Relaxed structures: Im-3m Na(110) on P6/mmm AlB2(10-11)

4 cells of Na(110) on 4 of AlB2(10-11), with [1-10] along [1-210]; the film is strained by +1.0% and −0.4% in the plane and +0.1% along its normal. The learned potential PET-MAD placed the film on the substrate, for up to three pairs of terminations. DFT then relaxed up to 6 Å on each side of the interface, with the rest of the substrate held and the rest of the film rigid, and the same atoms of each slab alone.

The interface (Al24B48Na16), relaxed in r2SCAN+rVV10:
88
Lattice="-5.9766 0 0 0 -8.332 0 0 0 35.84" pbc="T T F"
B -2.991 -6.354 7.106
B -0.003 -6.354 7.106
B -4.485 -2.188 7.106
B -1.497 -2.188 7.106
Al -4.488 -8.024 7.249
Al -1.5 -8.024 7.249
Al -2.994 -3.858 7.249
Al -0.006 -3.858 7.249
B -4.485 -5.745 7.617
B -1.496 -5.745 7.617
B -2.991 -1.579 7.617
B -0.002 -1.579 7.617
B -4.48 -4.662 8.996
B -1.491 -4.662 8.996
B -5.974 -0.496 8.996
B -2.985 -0.496 8.996
Al -2.988 -6.438 9.334
Al 0 -6.438 9.334
Al -4.482 -2.272 9.334
Al -1.494 -2.272 9.334
B -4.48 -8.277 9.643
B -1.492 -8.277 9.643
B -5.974 -4.111 9.643
B -2.986 -4.111 9.643
B -4.481 -7.176 10.982
B -1.493 -7.176 10.982
B -5.976 -3.01 10.982
B -2.987 -3.01 10.982
Al -4.482 -4.823 11.327
Al -1.494 -4.823 11.327
Al -2.988 -0.657 11.327
Al 0 -0.657 11.327
B -2.988 -6.638 11.665
B 0 -6.638 11.665
B -4.482 -2.472 11.665
B -1.494 -2.472 11.665
B -2.988 -5.566 13.017
B 0 -5.566 13.017
B -4.482 -1.4 13.017
B -1.494 -1.4 13.017
Al -4.485 -7.369 13.333
Al -1.494 -7.369 13.332
Al -5.976 -3.202 13.334
Al -2.99 -3.202 13.332
B -4.482 -5.006 13.671
B -1.494 -5.004 13.671
B -2.989 -0.838 13.671
B -0.001 -0.84 13.671
B -2.99 -8.087 15.002
B -0.001 -8.093 15.005
B -4.481 -3.926 15.004
B -1.493 -3.921 15.003
Al -2.991 -5.738 15.348
Al -1.492 -1.571 15.35
Al -0.001 -5.738 15.357
Al -4.483 -1.571 15.357
B -4.488 -7.533 15.67
B -1.493 -7.532 15.673
B -5.972 -3.366 15.671
B -2.99 -3.365 15.673
B -4.489 -6.407 16.996
B -1.497 -6.401 16.998
B -5.971 -2.242 16.999
B -2.986 -2.234 17.001
Al -2.979 -8.266 17.39
Al -4.458 -4.135 17.439
Al -1.509 -4.104 17.394
Al -0.022 -8.303 17.452
B -2.994 -5.862 17.618
B -0.005 -5.863 17.632
B -4.478 -1.697 17.632
B -1.489 -1.696 17.621
Na -4.544 -6.712 19.805
Na -5.916 -2.636 19.802
Na -1.575 -5.905 19.901
Na -2.91 -1.651 19.916
Na -2.474 -7.465 23.036
Na -5.442 -5.259 23.018
Na -2.47 -3.332 22.989
Na -5.477 -1.064 22.962
Na -5.472 -7.408 26.067
Na -2.483 -5.325 26.067
Na -5.472 -3.242 26.067
Na -2.483 -1.159 26.067
Na -2.471 -7.412 28.95
Na -5.46 -5.329 28.95
Na -2.471 -3.246 28.95
Na -5.46 -1.163 28.95

The strained slab of Im-3m Na(110) alone (Na16), relaxed in r2SCAN+rVV10:
16
Lattice="-5.9766 0 0 0 -8.332 0 0 0 22.4" pbc="T T F"
Na -5.466 -7.42 6.623
Na -2.478 -5.337 6.623
Na -5.466 -3.254 6.623
Na -2.478 -1.171 6.623
Na -2.487 -7.419 9.675
Na -5.476 -5.337 9.675
Na -2.487 -3.253 9.675
Na -5.476 -1.17 9.675
Na -5.478 -7.417 12.661
Na -2.489 -5.334 12.661
Na -5.478 -3.251 12.661
Na -2.489 -1.168 12.661
Na -2.477 -7.421 15.544
Na -5.466 -5.338 15.544
Na -2.477 -3.255 15.544
Na -5.466 -1.172 15.544
